Relaxed point defects in Sb2MgCd3Na6O12 (P2)

Each is one defect in a periodic cell, named by the atoms that it adds and removes. Nearby atoms may have rearranged, and its site needn't be the most stable one. Unless it was free, the lattice is the bulk crystal's, which may come from another functional.

One interstitial H atom (Cd12HMg4Na24O48Sb8, charge +1), loosely relaxed in r2SCAN:
97
Lattice="-11.1968 0 0.0047 1.9111 9.6792 -5.3979 1.9111 -9.6792 -5.3979" pbc="T T T"
O -3.427 0.024 -9.66
O 2.178 0.016 -9.664
O -6.608 1.542 -9.673
O -1.012 1.559 -9.682
O -6.569 -1.395 -9.631
O -0.975 -1.377 -9.642
Na 2.794 -4.866 -8.072
Na -5.54 -3.27 -8.145
Na 0.05 -3.246 -8.133
Na -2.723 -1.616 -8.115
Na 2.848 -1.595 -8.128
Na -5.523 0.011 -8.116
Na 0.074 0.058 -8.122
Na -2.701 1.67 -8.104
Na 2.858 1.694 -8.116
Na -5.452 2.95 -8.068
Na 0.033 3.162 -8.121
Na -2.764 4.82 -8.087
Na 2.635 4.805 -8.016
O -7.264 6.231 -6.67
O -1.805 -6.283 -6.559
O -1.659 -3.447 -6.603
O -4.496 -1.401 -6.586
O 1.101 -1.364 -6.601
O -7.643 0.024 -6.562
O -2.045 0.013 -6.564
O -4.448 1.533 -6.556
O -7.407 3.389 -6.598
O -4.81 4.732 -6.612
O -1.685 6.236 -6.593
O 0.835 -4.959 -6.495
O -4.77 -4.948 -6.544
O -7.301 -3.475 -6.533
O 1.146 1.56 -6.544
O -1.822 3.391 -6.547
O 0.793 4.724 -6.523
O -7.465 -6.235 -6.444
Sb -6.481 4.788 -5.48
Sb -3.694 -9.614 -5.414
Sb 1.907 -9.629 -5.418
Cd -6.488 -8.057 -5.422
Cd -0.893 -8.06 -5.418
Mg -3.656 -6.451 -5.424
Mg 1.851 -6.505 -5.409
Sb -6.406 -4.889 -5.432
Sb -0.885 -4.895 -5.42
Cd -3.66 -3.225 -5.415
Cd 1.871 -3.19 -5.437
Cd -6.483 -1.605 -5.426
Cd -0.887 -1.609 -5.418
Sb -3.685 0.054 -5.411
Sb 1.91 0.069 -5.413
Cd -6.486 1.631 -5.415
Cd -0.889 1.627 -5.414
Mg -3.682 3.231 -5.425
Mg 1.898 3.234 -5.411
Sb -0.895 4.785 -5.416
Cd -3.686 6.443 -5.423
Cd 1.907 6.441 -5.415
Cd -6.496 8.064 -5.409
Cd -0.893 8.062 -5.415
O -8.163 4.723 -4.355
O -5.559 -6.276 -4.283
O 0.028 -6.293 -4.284
O -2.582 -4.952 -4.327
O -5.332 0.016 -4.262
O 0.272 0.02 -4.261
O -2.923 1.549 -4.285
O -8.517 1.566 -4.274
O -5.543 3.409 -4.334
O 0.038 3.397 -4.281
O -2.594 4.723 -4.319
O -5.698 6.23 -4.285
O -8.226 -5.001 -4.206
O -5.731 -3.458 -4.221
O -0.099 -3.448 -4.237
O -8.466 -1.383 -4.231
O -2.874 -1.386 -4.23
O -0.107 6.231 -4.234
H -8.136 -4.816 -3.261
Na -7.416 3.192 -2.755
Na -4.615 4.823 -2.753
Na -1.872 -3.232 -2.727
Na -4.602 -1.585 -2.702
Na 0.944 -1.619 -2.721
Na -7.434 0.12 -2.722
Na -1.835 0.058 -2.718
Na -4.637 1.698 -2.72
Na 0.94 1.686 -2.726
Na -1.857 3.166 -2.723
Na -7.346 -2.891 -2.636
O -6.414 -1.359 -1.209
O -0.812 -1.388 -1.196
O -9.556 0.021 -1.168
O -3.962 0.028 -1.167
O -0.767 1.548 -1.153
O -6.367 1.574 -1.148

One interstitial H atom (Cd12HMg4Na24O48Sb8, charge -1), loosely relaxed in r2SCAN:
97
Lattice="-11.1968 0 0.0047 1.9111 9.6792 -5.3979 1.9111 -9.6792 -5.3979" pbc="T T T"
O -6.598 1.528 -9.658
O -1.016 1.531 -9.665
O -6.556 -1.391 -9.608
O -0.978 -1.383 -9.603
O -3.428 0.014 -9.647
O 2.184 0.006 -9.639
Na -2.746 -4.852 -8.075
Na -5.509 -3.254 -8.056
Na 0.055 -3.263 -8.076
Na 2.863 -1.653 -8.089
Na -2.739 -1.621 -8.074
Na -5.518 0.051 -8.1
Na 0.029 0.059 -8.076
Na -2.736 1.746 -8.127
Na 2.87 1.685 -8.108
Na 0.084 3.145 -8.068
Na -5.535 3.18 -8.108
Na 2.877 4.791 -8.123
O -7.416 -6.316 -6.557
O -1.778 -6.326 -6.606
O -7.326 -3.463 -6.636
O -1.706 -3.464 -6.552
O -4.473 -1.369 -6.561
O 1.084 -1.378 -6.577
O -7.646 0.011 -6.553
O -2.033 0.093 -6.641
O -4.469 1.595 -6.576
O -7.296 6.226 -6.568
O 0.803 -4.97 -6.53
O -4.799 -4.931 -6.475
O 1.155 1.559 -6.535
O -7.419 3.394 -6.528
O -1.815 3.424 -6.52
O -4.807 4.738 -6.497
O 0.81 4.708 -6.461
O -1.661 6.234 -6.438
Sb -9.28 -9.634 -5.392
Sb -3.689 -9.627 -5.396
Cd -6.483 -8.054 -5.397
Cd -0.894 -8.058 -5.387
Mg 1.899 -6.469 -5.408
Mg -3.681 -6.449 -5.406
Sb -6.532 -4.901 -5.418
Sb -0.878 -4.936 -5.419
Cd 1.904 -3.246 -5.4
Cd -6.472 -1.622 -5.412
Cd -0.907 -1.619 -5.409
Sb -3.663 0.128 -5.439
Sb 1.91 0.057 -5.401
Cd -6.486 1.631 -5.405
Cd -0.894 1.629 -5.405
Mg -9.282 3.23 -5.386
Mg -3.685 3.273 -5.395
Sb -6.494 4.784 -5.39
Cd -9.293 6.435 -5.366
Cd -3.685 6.446 -5.387
Cd -6.484 8.057 -5.401
Cd -0.883 8.057 -5.374
Sb -0.888 4.778 -5.346
Cd -3.682 -3.232 -5.201
O -5.579 -6.282 -4.27
O 0.098 -6.328 -4.293
O -2.483 -5.175 -4.326
O -8.248 -5.024 -4.33
O -2.741 -1.112 -4.259
O -5.319 0.058 -4.275
O -8.513 1.555 -4.265
O -2.941 1.663 -4.308
O -5.566 3.404 -4.261
O -8.175 4.714 -4.281
O -2.591 4.723 -4.253
O -5.957 -3.454 -4.244
O -0.099 -3.474 -4.228
O -8.491 -1.378 -4.219
O 0.277 0.037 -4.25
O 0.046 3.372 -4.242
O -5.706 6.237 -4.216
O -0.074 6.221 -4.157
H -3.679 -3.167 -3.429
Na -4.681 -4.803 -2.688
Na -7.499 -3.25 -2.684
Na -1.828 -3.339 -2.659
Na 0.928 -1.619 -2.714
Na -4.6 -1.514 -2.725
Na -7.432 0.053 -2.713
Na -1.814 0.115 -2.678
Na -10.231 1.691 -2.695
Na -4.624 1.717 -2.708
Na -7.429 3.176 -2.687
Na -1.855 3.161 -2.716
Na 0.944 4.793 -2.691
O -6.404 -1.377 -1.184
O -0.805 -1.391 -1.171
O -9.549 0.007 -1.154
O -3.95 0.022 -1.139
O -6.362 1.55 -1.14
O -0.754 1.537 -1.134

One interstitial H atom (Cd12HMg4Na24O48Sb8, atomic moments summing to 0.7 μB), loosely relaxed in r2SCAN:
97
Lattice="-11.1968 0 0.0047 1.9111 9.6792 -5.3979 1.9111 -9.6792 -5.3979" pbc="T T T"
O -6.608 1.547 -9.662
O -1.014 1.551 -9.658
O -6.563 -1.384 -9.611
O -0.969 -1.379 -9.612
O -3.424 0.02 -9.639
O 2.18 0.013 -9.647
Na -5.528 -3.257 -8.086
Na 0.063 -3.252 -8.095
Na -2.736 -1.616 -8.093
Na 2.858 -1.628 -8.096
Na -5.529 0.056 -8.1
Na 0.045 0.06 -8.081
Na -2.735 1.706 -8.104
Na 2.863 1.687 -8.106
Na -5.543 3.163 -8.101
Na 0.071 3.164 -8.083
Na -2.828 4.793 -8.033
O -1.802 -6.295 -6.556
O -7.29 -3.451 -6.593
O -1.687 -3.447 -6.569
O -4.49 -1.384 -6.569
O 1.093 -1.379 -6.576
O -7.645 0.019 -6.552
O -2.041 0.039 -6.575
O -7.28 6.232 -6.574
O -7.414 -6.294 -6.54
O 0.807 -4.954 -6.518
O -4.794 -4.945 -6.489
O -4.462 1.564 -6.55
O 1.147 1.556 -6.532
O -7.415 3.395 -6.53
O -1.818 3.398 -6.519
O -4.796 4.726 -6.5
O 0.808 4.716 -6.482
O -1.672 6.232 -6.539
Sb -3.69 -9.618 -5.391
Sb 1.912 -9.625 -5.401
Cd -6.488 -8.054 -5.396
Cd -0.89 -8.053 -5.393
Mg 1.906 -6.454 -5.405
Mg -3.687 -6.447 -5.394
Sb -6.504 -4.899 -5.407
Sb -0.876 -4.907 -5.413
Cd -3.686 -3.236 -5.382
Cd 1.91 -3.235 -5.403
Cd -6.489 -1.616 -5.407
Cd -0.893 -1.615 -5.4
Sb -3.683 0.084 -5.416
Sb 1.911 0.06 -5.4
Cd -6.491 1.631 -5.399
Cd -0.889 1.626 -5.397
Mg -9.283 3.236 -5.392
Mg -3.689 3.243 -5.387
Sb -6.488 4.785 -5.396
Sb -0.888 4.781 -5.379
Cd -9.282 6.44 -5.374
Cd -3.687 6.45 -5.391
Cd -6.488 8.062 -5.395
Cd -0.889 8.062 -5.392
O -5.567 -6.283 -4.267
O 0.062 -6.296 -4.28
O -8.2 -4.978 -4.307
O -2.546 -5.027 -4.31
O -5.33 0.033 -4.261
O -8.52 1.556 -4.263
O -2.932 1.584 -4.279
O -5.558 3.398 -4.264
O 0.039 3.386 -4.256
O -8.174 4.72 -4.288
O -2.585 4.727 -4.284
O -0.098 -3.456 -4.226
O -5.782 -3.447 -4.223
O -8.478 -1.38 -4.217
O -2.839 -1.297 -4.229
O 0.269 0.023 -4.246
O -5.7 6.235 -4.217
O -0.095 6.233 -4.204
H -3.673 -3.246 -3.408
Na -10.212 -4.874 -2.717
Na -7.464 -3.241 -2.694
Na 0.956 -1.611 -2.702
Na -4.657 -1.525 -2.691
Na -7.456 0.067 -2.695
Na -1.826 0.075 -2.697
Na -4.641 1.711 -2.699
Na 0.957 1.702 -2.7
Na -7.439 3.176 -2.695
Na -1.849 3.167 -2.705
Na -4.644 4.824 -2.696
Na 0.943 4.811 -2.696
Na -1.75 -3.282 -2.627
O -6.413 -1.373 -1.177
O -0.807 -1.39 -1.179
O -9.552 0.017 -1.152
O -3.956 0.028 -1.145
O -0.764 1.546 -1.137
O -6.365 1.558 -1.13
